Relaxed point defects in TaNb2N3 (P-6m2)

Each is one defect in a periodic cell, named by the atoms that it adds and removes. Nearby atoms may have rearranged, and its site needn't be the most stable one. Unless it was free, the lattice is the bulk crystal's, which may come from another functional.

Cu in place of one Ta atom (CuN36Nb24Ta11), relaxed in r2SCAN:
72
Lattice="8.8417 5.1048 0 -8.8417 5.1048 0 2.9472 5.1048 8.6407" pbc="T T T"
Cu 0 0 0
Ta -4.41 2.546 0
Ta 1.445 2.549 0.001
Ta 4.41 2.546 0
Ta 0 5.117 0
Ta 2.947 5.105 0.006
Ta 5.912 5.082 0.001
Ta 1.485 7.684 0.001
N -4.412 4.255 1.417
N -1.479 4.261 1.417
N 1.48 4.262 1.424
N 4.41 4.256 1.424
N -5.908 6.798 1.415
N -2.951 6.799 1.417
N 0 6.822 1.415
N 2.951 6.796 1.424
N 5.908 6.798 1.415
N 0 1.804 1.47
N -1.562 9.308 1.47
N 1.562 9.308 1.47
Nb 0 10.21 2.794
Nb 1.468 2.562 2.882
Nb -2.947 5.105 2.878
Nb 0.002 5.113 2.885
Nb 2.947 5.105 2.902
Nb 5.889 5.095 2.882
Nb -4.429 7.655 2.885
Nb -1.484 7.659 2.877
Nb 1.485 7.657 2.882
Nb 4.427 7.652 2.885
Nb 7.375 7.666 2.877
Nb 2.951 10.2 2.877
N -1.473 4.254 4.32
N 1.482 4.26 4.342
N 4.412 4.258 4.342
N -5.898 6.808 4.32
N -2.947 6.807 4.32
N 0.003 6.808 4.32
N 2.948 6.796 4.342
N 5.894 6.803 4.32
N -1.464 9.363 4.298
N 1.465 9.364 4.298
N 4.42 9.358 4.32
N -0.001 11.901 4.298
Nb 0 10.21 5.739
Nb -0.004 5.095 5.764
Nb 2.947 5.105 5.847
Nb -4.41 7.659 5.764
Nb -1.466 7.655 5.755
Nb 1.479 7.667 5.759
Nb 4.414 7.666 5.764
Nb 7.362 7.652 5.755
Nb -2.942 10.2 5.759
Nb 2.945 10.218 5.755
Nb 5.894 10.21 5.762
Nb 1.462 12.762 5.759
N 0.014 6.798 7.225
N 5.88 6.798 7.225
N 2.947 6.909 7.17
N -4.332 9.308 7.17
N 10.227 9.308 7.17
N -1.463 9.361 7.217
N 1.467 9.367 7.217
N 4.426 9.366 7.224
N 7.36 9.36 7.224
N -0.004 11.901 7.217
N 2.947 11.927 7.225
N 5.898 11.903 7.224
Ta 1.502 7.653 8.639
Ta -2.965 10.187 8.639
Ta 0 10.21 8.635
Ta 1.463 12.789 8.639

Cu in place of one Nb atom (CuN36Nb23Ta12), relaxed in r2SCAN:
72
Lattice="8.8417 5.1048 0 -8.8417 5.1048 0 2.9472 5.1048 8.6407" pbc="T T T"
Ta 1.469 2.561 0.002
Ta 2.947 5.105 0.003
Ta 5.889 5.096 0.002
Ta 1.484 7.657 0.002
Ta 0 10.21 0.091
N 0 1.794 1.378
N -4.412 4.257 1.428
N -1.48 4.26 1.428
N 1.478 4.259 1.434
N 4.414 4.255 1.434
N -5.904 6.801 1.433
N -2.949 6.798 1.428
N 0 6.817 1.433
N 2.949 6.8 1.434
N 5.904 6.801 1.433
N -1.554 9.312 1.378
N 1.554 9.313 1.378
Nb 1.447 2.538 2.882
Nb -2.947 5.105 2.875
Nb 0 5.112 2.88
Nb 2.947 5.105 2.886
Nb 5.92 5.088 2.882
Nb 7.395 7.643 2.88
Nb -4.427 7.654 2.88
Nb -1.475 7.687 2.88
Nb 1.475 7.687 2.882
Nb 4.427 7.654 2.88
Cu 0 10.21 2.9
Nb 2.922 10.193 2.88
N -1.479 4.258 4.309
N 1.481 4.259 4.317
N 4.413 4.258 4.317
N -2.948 6.8 4.309
N 0 6.817 4.312
N 2.948 6.797 4.317
N 5.904 6.801 4.312
N 4.427 9.362 4.309
N 2.938 11.906 4.312
N 8.842 6.894 4.369
N -1.55 9.315 4.369
N 1.549 9.314 4.369
Nb 0 10.21 5.68
Nb 0.002 5.111 5.763
Nb 2.947 5.105 5.779
Nb -4.427 7.656 5.763
Nb -1.483 7.658 5.756
Nb 1.484 7.656 5.76
Nb 4.425 7.653 5.763
Nb 7.374 7.665 5.756
Nb -2.953 10.201 5.76
Nb 2.951 10.201 5.756
Nb 5.894 10.21 5.756
Nb 1.469 12.771 5.76
N 0.002 6.808 7.214
N 2.948 6.796 7.234
N 5.895 6.804 7.214
N -4.431 9.363 7.234
N -1.467 9.361 7.196
N 1.468 9.363 7.196
N 4.42 9.359 7.213
N 7.368 9.358 7.213
N 10.324 9.365 7.234
N -0.001 11.904 7.196
N 2.945 11.912 7.214
N 5.895 11.912 7.213
Ta -1.467 7.655 8.637
Ta 1.478 7.667 8.639
Ta 7.363 7.652 8.637
Ta -2.941 10.201 8.639
Ta 0 10.21 8.623
Ta 2.946 10.217 8.637
Ta 1.463 12.761 8.639

Cu in place of one N atom (CuN35Nb24Ta12, net moment 2 μB), relaxed in r2SCAN:
72
Lattice="8.8417 5.1048 0 -8.8417 5.1048 0 2.9472 5.1048 8.6407" pbc="T T T"
Ta -5.894 5.1 0
Ta -2.949 5.108 0.008
Ta 0.004 5.107 0
Ta 2.947 5.109 0
Ta 5.891 5.107 0
Ta -4.417 7.657 0.008
Ta -1.476 7.654 0.008
Ta 1.477 7.655 0
Ta 4.417 7.655 0
N 0 1.702 1.394
N -4.428 4.256 1.429
N -1.478 4.274 1.407
N 1.479 4.276 1.405
N 4.426 4.259 1.429
N -5.875 6.801 1.407
N -2.947 6.806 1.434
N 0.002 6.8 1.429
N 2.947 6.806 1.427
N 5.873 6.801 1.405
N -1.488 9.345 1.407
N 1.489 9.343 1.405
Nb 1.557 2.602 2.826
Nb 7.284 7.705 2.826
Nb 0.001 10.112 2.826
Nb -2.961 5.117 2.883
Nb 0 5.091 2.883
Nb 2.961 5.117 2.879
Nb 5.906 5.111 2.883
Nb -1.477 7.639 2.883
Nb 1.478 7.639 2.879
Nb -4.404 7.663 2.883
Nb 4.403 7.662 2.879
Nb 2.936 10.216 2.883
N 1.509 4.272 4.32
N 4.436 4.262 4.32
N -5.861 6.828 4.321
N -2.947 6.806 4.321
N 0 6.789 4.32
N 2.947 6.806 4.319
N 5.861 6.828 4.32
Cu 8.842 6.806 4.32
N -1.472 9.319 4.321
N 1.472 9.319 4.32
N 4.406 9.367 4.32
N 7.333 9.377 4.321
Nb 0 5.091 5.757
Nb 2.961 5.117 5.758
Nb -1.478 7.639 5.761
Nb 1.477 7.639 5.758
Nb -4.403 7.662 5.761
Nb 4.404 7.663 5.758
Nb 7.284 7.706 5.815
Nb -0.001 10.112 5.815
Nb -2.936 10.216 5.757
Nb 2.936 10.216 5.757
Nb 5.881 10.222 5.761
Nb 1.558 12.81 5.815
N -0.002 6.8 7.212
N 2.947 6.806 7.207
N 5.875 6.801 7.234
N -1.489 9.343 7.236
N 1.488 9.345 7.234
N -4.414 9.36 7.212
N 4.416 9.364 7.212
N 7.362 9.38 7.236
N 10.32 9.379 7.234
N 0 11.911 7.247
N 2.969 11.905 7.236
N 5.894 11.911 7.213
Ta 2.949 5.108 8.633
Ta 1.476 7.654 8.633
Ta 4.417 7.657 8.633
